Relaxed structures from a DFT study of interstitial C near the interface of SiO2 on the polar faces of 4H-SiC

They can include metastable forms and reference structures, such as a clean host or a free molecule. Learned potentials proposed many of the starting structures, and made any amorphous part.

A periodic cell (C92H8O63Si120, charge -1, net moment 1 μB), relaxed in r2SCAN:
283
Lattice="11.0972 0 0 -0.4268 11.089 0 -0.8096 0.6209 25.9901" pbc="T T T"
C 4.11 4.673 0.525
C 3.152 7.625 0.646
C 4.97 1.657 0.657
C 0.988 5.304 0.707
C 6.249 6.872 0.656
C 8.325 9.065 0.711
C 2.368 10.564 0.749
C 10.906 0.138 0.772
C 7.995 1.034 0.759
C 1.935 2.403 0.755
C 10.037 3.059 0.795
C 7.078 3.889 0.804
C 0.203 8.312 0.835
C 5.337 9.826 0.762
C 9.213 6.061 0.867
Si 3.681 2.946 1.216
Si 2.79 5.845 1.171
Si 4.909 8.078 1.249
Si 5.775 5.143 1.27
Si 7.061 10.327 1.274
Si 4.076 11.06 1.347
Si 1.518 0.681 1.367
Si 6.627 2.185 1.354
Si 0.636 3.585 1.37
Si 8.764 4.317 1.427
Si -0.19 6.595 1.433
Si 7.901 7.347 1.364
Si 1.924 8.834 1.361
Si 10.02 9.53 1.39
Si 9.668 1.373 1.504
C 2.764 5.85 3.139
C 6.622 2.158 3.248
C 3.648 2.911 3.169
C 5.762 5.128 3.195
C 7.906 7.335 3.247
C 4.904 8.073 3.177
C 1.925 8.82 3.249
C 7.055 10.318 3.199
C 4.064 11.044 3.237
C 1.503 0.681 3.258
C 9.629 1.396 3.342
C 0.644 3.618 3.261
C 8.761 4.357 3.294
C -0.197 6.58 3.295
C 10.026 9.54 3.273
Si 3.217 1.193 3.849
Si 5.336 3.403 3.836
Si 2.367 4.133 3.82
Si 4.472 6.35 3.804
Si 6.607 8.577 3.825
Si 3.637 9.311 3.846
Si 6.193 0.438 3.86
Si 0.239 1.905 3.916
Si 8.321 2.637 3.901
Si 10.471 4.851 3.895
Si 7.461 5.606 3.856
Si 1.52 7.081 3.853
Si 9.609 7.818 3.89
Si 0.646 10.044 3.883
Si 8.746 10.76 3.902
C 5.331 3.392 5.747
C 2.359 4.133 5.74
C 4.47 6.354 5.724
C 6.603 8.574 5.735
C 6.186 0.426 5.759
C 3.203 1.181 5.762
C 0.219 1.907 5.798
C 8.314 2.638 5.784
C 10.462 4.859 5.779
C 7.46 5.607 5.754
C 1.508 7.084 5.755
C 9.603 7.818 5.777
C 3.627 9.311 5.754
C 0.638 10.043 5.782
C 8.738 10.764 5.787
Si 1.499 0.68 6.403
Si 9.595 1.404 6.389
Si 6.599 2.147 6.378
Si 3.63 2.902 6.383
Si 0.657 3.638 6.383
Si 8.743 4.371 6.374
Si 5.744 5.123 6.357
Si 2.778 5.854 6.378
Si -0.201 6.589 6.374
Si 7.879 7.338 6.361
Si 4.899 8.075 6.366
Si 1.925 8.809 6.384
Si 10.026 9.543 6.4
Si 7.027 10.286 6.394
Si 4.052 11.033 6.385
C 5.734 5.123 8.248
C 7.87 7.344 8.244
C 1.487 0.682 8.297
C 9.586 1.402 8.265
C 6.588 2.138 8.267
C 3.622 2.896 8.29
C 0.652 3.638 8.266
C 8.738 4.369 8.257
C 2.767 5.852 8.283
C -0.206 6.593 8.254
C 4.894 8.074 8.269
C 1.915 8.808 8.282
C 10.019 9.547 8.289
C 7.021 10.29 8.292
C 4.042 11.03 8.29
Si 6.997 3.869 8.842
Si 9.168 6.125 8.832
Si 7.88 0.929 8.918
Si 4.889 1.662 8.94
Si 1.917 2.412 8.926
Si 10.045 3.118 8.855
Si 4.04 4.619 8.919
Si 1.059 5.358 8.912
Si 6.17 6.842 8.891
Si 3.195 7.577 8.916
Si 0.205 8.312 8.904
Si 8.302 9.057 8.907
Si 5.314 9.794 8.922
Si 2.338 10.534 8.916
Si -0.657 11.277 8.912
C 10.047 3.106 10.718
C 6.981 3.859 10.697
C 9.159 6.13 10.684
C 7.876 0.934 10.833
C 1.906 2.42 10.835
C 4.036 4.62 10.831
C 1.049 5.354 10.825
C 6.164 6.84 10.793
C 3.19 7.579 10.826
C 0.191 8.307 10.798
C 8.293 9.056 10.806
C 5.306 9.794 10.831
C 2.324 10.535 10.807
C -0.67 11.285 10.807
C 4.878 1.66 10.875
Si 8.728 4.365 11.112
Si 1.469 0.686 11.415
Si 5.767 5.104 11.4
Si -0.261 6.572 11.405
Si 7.878 7.31 11.397
Si 1.893 8.811 11.424
Si 10.01 9.554 11.404
Si 7.015 10.291 11.447
Si 9.583 1.437 11.458
Si 6.602 2.174 11.46
Si 3.598 2.911 11.505
Si 0.6 3.632 11.458
Si 2.76 5.855 11.457
Si 4.896 8.071 11.469
Si 4.016 11.007 11.483
C 8.727 4.349 12.838
C 1.465 0.687 13.273
C 5.804 5.091 13.285
C -0.297 6.545 13.31
C 7.89 7.282 13.296
C 1.866 8.807 13.3
C 10.005 9.569 13.276
C 7.007 10.291 13.337
C 9.573 1.463 13.439
C 6.608 2.185 13.401
C 0.552 3.634 13.408
C 2.771 5.87 13.362
C 4.905 8.064 13.415
C 4.003 10.988 13.403
C 3.571 2.929 13.47
Si 7.626 5.448 13.813
Si 8.345 2.889 13.896
Si 10.186 4.802 13.862
Si 4.537 6.308 13.932
Si 1.41 7.083 13.902
Si 9.583 7.827 13.862
Si 0.605 10.056 13.895
Si 8.716 10.789 13.938
Si 6.148 0.434 13.974
Si 3.149 1.155 13.973
Si 0.214 1.885 13.998
Si 5.333 3.423 13.976
Si 2.231 4.205 14.038
Si 6.646 8.537 13.968
Si 3.541 9.224 14.044
C 8.712 4.417 15.163
H 1.248 7.162 15.348
O 9.516 7.964 15.495
O 0.649 10.224 15.542
O 5.988 0.419 15.586
O 2.936 1.032 15.606
O 5.478 3.636 15.61
O 1.951 4.496 15.646
O 4.747 6.172 15.565
O 6.96 8.576 15.602
O 8.712 10.534 15.571
O 0.413 1.676 15.66
O 3.3 8.943 15.661
Si 8.456 9.024 16.137
Si 1.506 0.557 16.236
H 8.693 4.458 16.249
Si 5.127 4.92 16.535
Si 6.134 0.755 17.147
H 10.342 1.785 17.069
Si 2.334 5.133 17.094
O 2.388 6.75 17.105
Si 3.022 8.249 17.121
O 7.368 1.786 17.274
O 3.813 4.566 17.408
O 4.803 1.479 17.739
O 6.199 5.3 17.674
O 8.691 8.976 17.707
O 4.467 8.189 17.823
O 1.18 11.513 17.837
O 9.936 1.537 17.91
O 5.986 10.421 17.881
O 2.021 9.112 18.056
Si 8.522 2.147 18.348
O 1.399 4.562 18.278
O 8.614 3.769 18.48
O 8.846 6.476 18.64
Si 5.499 9.086 18.669
Si 8.308 7.982 18.919
Si 1.417 10.324 18.949
O 6.701 8.076 19.041
Si 4.46 2.229 19.144
O 2.898 2.618 19.272
Si 5.794 5.05 19.268
O 5.398 3.495 19.414
Si 8.606 5.077 19.441
Si 1.757 3.703 19.627
O -0.003 9.996 19.631
O 8.07 1.418 19.719
H 4.743 5.945 19.741
O 4.798 9.574 20.025
O 0.404 2.967 20.138
O 7.149 5.24 20.13
O 2.436 10.658 20.181
O 4.878 1.173 20.281
O 8.972 8.561 20.251
O 9.723 4.869 20.572
Si 3.984 10.783 20.709
O 2.247 4.689 20.826
Si 10.011 9.67 20.79
Si 8.578 1.139 21.227
Si -0.639 3.583 21.238
O 9.183 10.978 21.25
O 9.391 2.468 21.674
O 0.999 6.698 21.951
O -0.353 8.983 22.047
O 7.279 0.886 22.156
Si 1.527 5.174 22.219
O 4.426 10.731 22.262
O 0.24 4.18 22.453
Si -0.01 7.616 22.82
Si 5.59 11.525 23.093
O 9.776 6.714 23.164
O 2.411 5.076 23.517
O 5.304 1.637 23.863
O 4.505 8.191 23.998
O 8.783 4.408 24.087
C 3.414 7.318 24.116
O 0.636 8.042 24.242
O 2.765 1.532 24.35
O 9.84 2.076 24.324
O 4.232 3.842 24.343
O 5.473 5.876 24.342
O 7.049 8.251 24.277
O 2.373 9.969 24.334
O 8.783 10.468 24.331
O 6.189 10.607 24.272
O 0.091 11.294 24.33
Si 3.751 5.444 24.493
Si 9.535 5.813 24.479
Si 4.144 2.326 24.75
Si 5.729 7.411 24.764
Si 2.138 8.403 24.759
Si 7.42 9.734 24.837
Si 1.607 11.281 24.883
Si 9.73 11.681 24.896
Si 8.817 3.106 25.06
O 7.506 2.087 25.348
O -0.122 5.636 25.267
O 8.503 6.633 25.414
H 1.05 3.04 25.648
H 6.29 4.508 25.698
H -0.627 8.894 25.732
H 4.501 10.464 25.658

A periodic cell (C92H8O63Si120), relaxed in r2SCAN:
283
Lattice="11.0972 0 0 -0.4268 11.089 0 -0.8096 0.6209 25.9901" pbc="T T T"
C 4.098 4.655 0.534
C 6.253 6.845 0.647
C 3.143 7.598 0.637
C 4.96 1.641 0.655
C 0.973 5.288 0.706
C 8.312 9.044 0.699
C 2.356 10.549 0.747
C 10.892 0.121 0.77
C 7.986 1.018 0.755
C 1.924 2.387 0.753
C 10.026 3.045 0.793
C 7.068 3.872 0.799
C 0.193 8.296 0.827
C 5.327 9.809 0.754
C 9.202 6.043 0.86
Si 3.667 2.918 1.231
Si 2.768 5.819 1.188
Si 5.772 5.119 1.291
Si 4.911 8.067 1.257
Si 7.053 10.313 1.277
Si 1.502 0.666 1.373
Si 6.62 2.165 1.358
Si 0.624 3.568 1.375
Si 8.757 4.3 1.431
Si -0.202 6.578 1.433
Si 7.904 7.333 1.375
Si 1.905 8.829 1.369
Si 10.008 9.516 1.391
Si 4.066 11.044 1.35
Si 9.657 1.359 1.507
C 2.756 5.834 3.136
C 6.615 2.143 3.245
C 3.641 2.896 3.168
C 5.756 5.113 3.196
C 7.899 7.322 3.246
C 4.898 8.056 3.169
C 1.92 8.803 3.244
C 7.048 10.304 3.194
C 4.057 11.03 3.233
C 1.495 0.667 3.256
C 9.621 1.383 3.34
C 0.637 3.605 3.258
C 8.753 4.343 3.292
C -0.208 6.566 3.289
C 10.018 9.525 3.269
Si 5.329 3.385 3.843
Si 2.358 4.116 3.826
Si 4.465 6.335 3.811
Si 6.602 8.565 3.83
Si 3.631 9.298 3.849
Si 6.187 0.424 3.864
Si 3.209 1.177 3.855
Si 0.231 1.892 3.92
Si 8.315 2.623 3.906
Si 10.464 4.837 3.899
Si 7.457 5.592 3.864
Si 1.509 7.066 3.857
Si 9.603 7.806 3.895
Si 0.636 10.031 3.886
Si 8.74 10.748 3.905
C 5.327 3.381 5.746
C 2.355 4.122 5.738
C 4.465 6.343 5.721
C 6.597 8.563 5.732
C 3.623 9.299 5.75
C 6.181 0.415 5.756
C 3.199 1.17 5.76
C 0.214 1.895 5.796
C 8.309 2.627 5.782
C 10.457 4.848 5.777
C 7.455 5.596 5.753
C 1.503 7.072 5.751
C 9.598 7.807 5.776
C 0.634 10.031 5.778
C 8.734 10.753 5.785
Si 1.495 0.669 6.406
Si 9.591 1.393 6.393
Si 6.596 2.136 6.383
Si 3.626 2.891 6.388
Si 0.652 3.627 6.387
Si 8.739 4.36 6.379
Si 5.74 5.112 6.362
Si 2.774 5.843 6.382
Si -0.205 6.577 6.378
Si 7.875 7.328 6.366
Si 4.895 8.064 6.37
Si 1.92 8.797 6.388
Si 10.022 9.532 6.404
Si 7.024 10.275 6.398
Si 4.049 11.022 6.389
C 5.732 5.115 8.246
C 7.867 7.337 8.242
C 1.486 0.673 8.296
C 9.584 1.393 8.264
C 6.586 2.129 8.266
C 3.62 2.887 8.288
C 0.65 3.63 8.264
C 8.736 4.361 8.255
C 2.765 5.844 8.281
C -0.207 6.585 8.253
C 4.892 8.066 8.267
C 1.914 8.8 8.28
C 10.018 9.539 8.288
C 7.019 10.281 8.29
C 4.04 11.021 8.288
Si 6.996 3.861 8.844
Si 9.166 6.118 8.834
Si 7.879 0.921 8.921
Si 4.888 1.653 8.943
Si 1.916 2.404 8.929
Si 10.043 3.11 8.857
Si 4.039 4.611 8.921
Si 1.058 5.35 8.915
Si 6.168 6.835 8.894
Si 3.193 7.569 8.918
Si 0.204 8.305 8.907
Si 8.301 9.05 8.91
Si 5.313 9.786 8.926
Si 2.337 10.526 8.92
Si -0.658 11.27 8.915
C 10.048 3.101 10.717
C 6.982 3.854 10.696
C 9.16 6.125 10.683
C 7.877 0.928 10.832
C 1.907 2.414 10.835
C 4.037 4.614 10.829
C 1.05 5.349 10.824
C 6.164 6.836 10.793
C 3.191 7.575 10.824
C 0.193 8.301 10.798
C 8.294 9.051 10.806
C 5.307 9.789 10.831
C 2.325 10.53 10.808
C -0.669 11.28 10.806
C 4.88 1.654 10.873
Si 8.729 4.36 11.113
Si 1.47 0.681 11.418
Si 5.769 5.099 11.401
Si -0.26 6.567 11.406
Si 7.879 7.305 11.4
Si 1.895 8.806 11.427
Si 10.012 9.549 11.406
Si 7.017 10.286 11.449
Si 9.585 1.432 11.46
Si 6.603 2.169 11.462
Si 3.6 2.905 11.504
Si 0.601 3.627 11.459
Si 2.762 5.851 11.456
Si 4.897 8.066 11.471
Si 4.018 11.003 11.487
C 8.731 4.346 12.838
C 1.469 0.684 13.275
C 5.808 5.089 13.285
C -0.294 6.542 13.31
C 7.892 7.279 13.297
C 1.869 8.804 13.302
C 10.008 9.566 13.277
C 7.01 10.289 13.337
C 9.577 1.461 13.437
C 6.611 2.184 13.4
C 0.556 3.631 13.408
C 2.776 5.868 13.357
C 4.908 8.063 13.415
C 4.009 10.986 13.409
C 3.576 2.926 13.466
Si 7.629 5.446 13.814
Si 8.348 2.887 13.896
Si 10.189 4.8 13.862
Si 4.542 6.307 13.932
Si 1.414 7.079 13.902
Si 9.587 7.824 13.864
Si 0.609 10.053 13.898
Si 8.72 10.789 13.936
Si 6.155 0.434 13.977
Si 3.153 1.154 13.974
Si 0.217 1.883 14
Si 5.337 3.421 13.977
Si 2.239 4.202 14.028
Si 6.649 8.536 13.971
Si 3.544 9.223 14.046
C 8.715 4.415 15.163
H 1.255 7.154 15.348
O 9.52 7.964 15.496
O 0.656 10.224 15.546
O 6.018 0.434 15.593
O 2.941 1.036 15.607
O 5.48 3.638 15.612
O 1.977 4.496 15.635
O 4.755 6.176 15.566
O 6.965 8.58 15.605
O 8.719 10.539 15.569
O 0.413 1.673 15.663
O 3.303 8.949 15.665
Si 8.463 9.029 16.134
Si 1.512 0.559 16.235
H 8.698 4.458 16.248
Si 5.141 4.926 16.536
H 10.356 1.763 17.096
Si 2.35 5.142 17.077
O 2.396 6.758 17.108
Si 3.025 8.259 17.125
Si 6.161 0.775 17.151
O 7.393 1.808 17.299
O 3.828 4.583 17.419
O 4.828 1.502 17.739
O 6.224 5.303 17.668
O 8.703 8.995 17.704
O 1.615 0.434 17.839
O 4.469 8.211 17.833
O 9.955 1.544 17.949
O 6.002 10.441 17.896
O 2.021 9.116 18.066
O 1.395 4.547 18.236
Si 8.548 2.186 18.364
O 8.672 3.808 18.481
O 8.89 6.511 18.671
Si 5.513 9.1 18.669
Si 8.319 8.009 18.919
O 6.711 8.081 19.033
Si 1.431 10.338 18.951
Si 4.492 2.252 19.142
O 2.928 2.636 19.28
Si 5.833 5.067 19.265
O 5.426 3.517 19.426
Si 8.653 5.104 19.455
Si 1.783 3.724 19.59
H 4.792 5.971 19.744
O 0.017 10.023 19.66
O 8.084 1.514 19.763
O 4.826 9.585 20.041
O 7.19 5.251 20.133
O 0.455 2.994 20.166
O 2.461 10.675 20.179
O 4.909 1.193 20.28
O 8.955 8.621 20.254
O 9.769 4.899 20.598
O 2.28 4.78 20.736
Si 4.009 10.805 20.699
Si 9.998 9.726 20.788
Si 8.607 1.216 21.256
Si -0.572 3.626 21.265
O 9.191 11.04 21.257
O 9.458 2.518 21.723
O 0.946 6.78 21.857
Si 1.579 5.296 22.109
O -0.418 9.035 22.08
O 7.31 0.959 22.2
O 4.447 10.763 22.263
O 0.359 4.25 22.455
Si -0.078 7.634 22.77
O 9.742 6.704 23.149
Si 5.603 11.571 23.09
O 2.606 5.445 23.32
O 5.303 1.679 23.869
O 8.778 4.394 24.08
O 4.432 8.139 24.064
O 0.6 8.002 24.205
O 7 8.256 24.232
O 2.748 1.502 24.338
O 9.84 2.07 24.33
O 4.044 3.815 24.321
O 5.422 5.848 24.298
C 3.425 7.377 24.341
O 2.329 9.963 24.317
O 8.76 10.46 24.323
O 6.164 10.614 24.266
O 0.064 11.272 24.33
Si 9.511 5.806 24.471
Si 3.745 5.416 24.562
Si 4.112 2.301 24.757
Si 5.78 7.343 24.788
Si 2.021 8.447 24.791
Si 7.394 9.738 24.827
Si 1.572 11.281 24.887
Si 9.707 11.67 24.897
Si 8.81 3.095 25.06
O 7.502 2.071 25.344
O -0.145 5.647 25.261
O 8.443 6.609 25.397
H 1.036 3.019 25.647
H 6.293 4.476 25.695
H -0.655 8.887 25.725
H 4.494 10.458 25.651

A periodic cell (C92H8O63Si120, charge +2), relaxed in r2SCAN:
283
Lattice="11.0972 0 0 -0.4268 11.089 0 -0.8096 0.6209 25.9901" pbc="T T T"
C 4.101 4.635 0.51
C 3.211 7.566 0.543
C 4.958 1.62 0.631
C 7.972 1.009 0.749
C 1.907 2.379 0.736
C 0.919 5.288 0.692
C 6.296 6.806 0.698
C 8.302 9.02 0.695
C 5.33 9.794 0.74
C 2.344 10.552 0.728
C 10.878 0.113 0.754
C 10.004 3.037 0.771
C 7.046 3.851 0.791
C 0.189 8.281 0.776
C 9.113 6.024 0.866
Si 2.743 5.803 1.138
Si 3.65 2.877 1.237
Si 4.947 8.056 1.248
Si 5.769 5.09 1.338
Si 1.9 8.824 1.332
Si 7.048 10.306 1.287
Si 1.482 0.66 1.377
Si 6.609 2.138 1.377
Si 0.602 3.553 1.368
Si -0.236 6.576 1.399
Si 10.005 9.509 1.383
Si 4.062 11.024 1.351
Si 9.644 1.346 1.504
Si 8.737 4.263 1.454
Si 7.899 7.358 1.471
C 2.745 5.824 3.081
C 4.898 8.039 3.146
C 1.487 0.657 3.245
C 6.604 2.13 3.246
C 3.636 2.883 3.151
C 0.625 3.597 3.239
C 5.745 5.093 3.205
C 1.921 8.782 3.197
C 7.044 10.293 3.191
C 4.051 11.016 3.22
C 9.613 1.373 3.329
C 8.738 4.327 3.293
C -0.247 6.559 3.251
C 7.892 7.319 3.294
C 10.014 9.513 3.253
Si 2.347 4.105 3.814
Si 4.452 6.325 3.808
Si 1.491 7.05 3.828
Si 3.627 9.283 3.841
Si 6.181 0.41 3.874
Si 3.201 1.161 3.857
Si 0.222 1.882 3.923
Si 8.306 2.604 3.92
Si 5.32 3.365 3.86
Si 10.452 4.827 3.899
Si 7.45 5.577 3.89
Si 9.6 7.805 3.918
Si 6.591 8.564 3.855
Si 0.633 10.019 3.877
Si 8.738 10.739 3.911
C 3.197 1.16 5.749
C 5.322 3.368 5.745
C 2.352 4.113 5.718
C 4.458 6.333 5.707
C 1.495 7.059 5.719
C 6.59 8.555 5.738
C 3.619 9.286 5.732
C 6.178 0.404 5.753
C 0.211 1.886 5.788
C 8.305 2.615 5.782
C 10.453 4.84 5.765
C 7.45 5.584 5.758
C 9.598 7.799 5.78
C 0.635 10.018 5.761
C 8.733 10.742 5.78
Si 1.494 0.659 6.408
Si 9.59 1.383 6.402
Si 6.593 2.124 6.395
Si 3.621 2.881 6.393
Si 0.65 3.618 6.388
Si 8.738 4.348 6.39
Si 5.733 5.101 6.371
Si 2.767 5.832 6.378
Si -0.207 6.567 6.383
Si 7.872 7.32 6.379
Si 4.888 8.054 6.377
Si 1.917 8.784 6.383
Si 10.023 9.524 6.413
Si 7.023 10.268 6.41
Si 4.046 11.011 6.393
C 5.731 5.107 8.244
C -0.203 6.575 8.249
C 7.87 7.329 8.243
C 1.488 0.663 8.289
C 9.587 1.385 8.264
C 6.588 2.12 8.265
C 3.619 2.879 8.283
C 0.653 3.622 8.258
C 8.74 4.352 8.254
C 2.765 5.836 8.271
C 4.891 8.057 8.263
C 1.916 8.788 8.269
C 10.022 9.531 8.286
C 7.022 10.274 8.29
C 4.041 11.012 8.282
Si 6.999 3.854 8.849
Si 9.171 6.11 8.84
Si 7.882 0.913 8.93
Si 4.888 1.645 8.948
Si 1.917 2.395 8.934
Si 10.048 3.102 8.864
Si 4.039 4.603 8.926
Si 1.061 5.34 8.921
Si 6.17 6.827 8.9
Si 3.195 7.559 8.923
Si 0.207 8.296 8.911
Si 8.305 9.043 8.918
Si 5.315 9.778 8.931
Si 2.339 10.516 8.921
Si -0.654 11.262 8.922
C 10.058 3.095 10.72
C 6.99 3.849 10.695
C 9.169 6.12 10.684
C 7.884 0.922 10.833
C 1.914 2.407 10.836
C 4.043 4.608 10.829
C 1.058 5.341 10.826
C 6.172 6.829 10.792
C 3.198 7.565 10.826
C 0.201 8.294 10.796
C 8.302 9.045 10.807
C 5.315 9.782 10.83
C 2.332 10.521 10.806
C -0.66 11.274 10.807
C 4.885 1.649 10.871
Si 8.738 4.355 11.119
Si 1.479 0.674 11.424
Si 5.776 5.092 11.405
Si -0.251 6.561 11.413
Si 7.887 7.299 11.405
Si 1.902 8.798 11.432
Si 10.021 9.543 11.411
Si 9.594 1.426 11.466
Si 6.611 2.164 11.463
Si 3.606 2.9 11.513
Si 0.611 3.621 11.472
Si 2.77 5.842 11.47
Si 4.907 8.059 11.476
Si 7.025 10.28 11.455
Si 4.026 10.997 11.489
C 8.744 4.342 12.841
C 1.482 0.679 13.28
C 5.819 5.083 13.284
C -0.28 6.536 13.313
C 7.904 7.274 13.3
C 1.882 8.798 13.304
C 10.021 9.561 13.279
C 7.022 10.285 13.343
C 9.589 1.457 13.439
C 6.624 2.181 13.392
C 0.571 3.629 13.426
C 2.787 5.86 13.376
C 4.923 8.057 13.417
C 4.023 10.983 13.407
C 3.588 2.923 13.475
Si 7.641 5.441 13.817
Si 8.36 2.882 13.897
Si 10.2 4.796 13.87
Si 4.558 6.302 13.939
Si 1.425 7.075 13.914
Si 9.601 7.818 13.864
Si 0.622 10.047 13.903
Si 8.734 10.784 13.94
Si 6.168 0.436 13.975
Si 3.169 1.149 13.977
Si 0.229 1.877 14.007
Si 5.352 3.415 13.978
Si 6.665 8.531 13.98
Si 3.561 9.22 14.04
Si 2.252 4.197 14.064
C 8.723 4.41 15.166
H 1.264 7.152 15.361
O 9.543 7.957 15.496
O 6.028 0.474 15.592
O 2.965 1.034 15.611
O 5.512 3.627 15.613
O 4.792 6.169 15.571
O 6.992 8.576 15.615
O 0.677 10.217 15.552
O 8.739 10.538 15.574
O 0.429 1.665 15.671
O 2.004 4.481 15.688
O 3.331 8.955 15.66
Si 8.493 9.026 16.137
Si 1.535 0.555 16.232
H 8.703 4.454 16.252
Si 5.192 4.92 16.535
Si 6.217 0.786 17.148
H 10.397 1.738 17.104
Si 2.412 5.143 17.119
O 2.456 6.758 17.113
Si 3.078 8.259 17.115
O 7.435 1.838 17.304
O 3.893 4.575 17.44
O 6.289 5.299 17.661
O 8.769 8.987 17.707
O 1.649 0.436 17.841
O 4.887 1.468 17.807
O 4.534 8.217 17.805
O 6.111 10.438 17.847
O 10.003 1.544 17.968
O 2.081 9.111 18.072
Si 8.596 2.187 18.371
O 1.516 4.622 18.373
O 8.743 3.802 18.546
Si 5.597 9.104 18.612
O 8.976 6.505 18.707
Si 8.386 8.003 18.919
Si 1.483 10.338 18.934
O 6.776 8.076 19.024
Si 4.57 2.265 19.186
Si 5.899 5.078 19.255
O 3.011 2.665 19.361
O 5.518 3.521 19.446
Si 8.713 5.109 19.496
Si 1.883 3.755 19.698
H 4.843 5.969 19.73
O 0.084 10.017 19.678
O 8.122 1.489 19.762
O 4.91 9.632 19.971
O 7.24 5.282 20.15
O 0.534 3.033 20.246
O 2.52 10.678 20.167
O 9.015 8.611 20.27
O 4.962 1.228 20.365
Si 4.07 10.81 20.649
O 9.8 4.908 20.685
Si 10.052 9.726 20.782
O 2.379 4.725 20.956
Si 8.65 1.196 21.244
Si -0.539 3.619 21.316
O 9.245 11.029 21.281
O 9.489 2.5 21.736
O 0.909 6.692 21.916
O -0.352 9.039 22.095
O 7.353 0.926 22.2
O 4.499 10.661 22.23
Si 1.583 5.247 22.264
C 3.924 7.98 22.325
O 0.358 4.209 22.578
Si -0.076 7.632 22.773
Si 5.626 11.535 23.036
O 9.649 6.856 23.238
O 3.434 8.083 23.352
O 2.522 5.547 23.588
O 5.256 1.608 23.796
O 8.676 4.406 24.064
O 0.792 7.941 24.145
O 4.207 3.761 24.244
O 6.811 8.307 24.162
O 2.695 1.586 24.332
O 9.788 2.067 24.322
O 5.093 6.151 24.278
O 2.357 10.066 24.309
O 8.732 10.434 24.325
O 6.143 10.654 24.29
O 0.036 11.278 24.312
Si 9.321 5.846 24.446
Si 3.723 5.216 24.642
Si 4.136 2.239 24.738
Si 2.07 8.58 24.796
Si 7.345 9.744 24.822
Si 1.53 11.36 24.886
Si 9.669 11.665 24.883
Si 8.76 3.087 25.049
Si 6.174 7.101 25.018
O 7.439 2.089 25.335
O -0.385 5.807 25.287
O 7.972 6.506 25.347
H 1.017 3.006 25.63
H 4.515 10.465 25.639
H 6.275 4.391 25.69
H -0.682 8.896 25.674
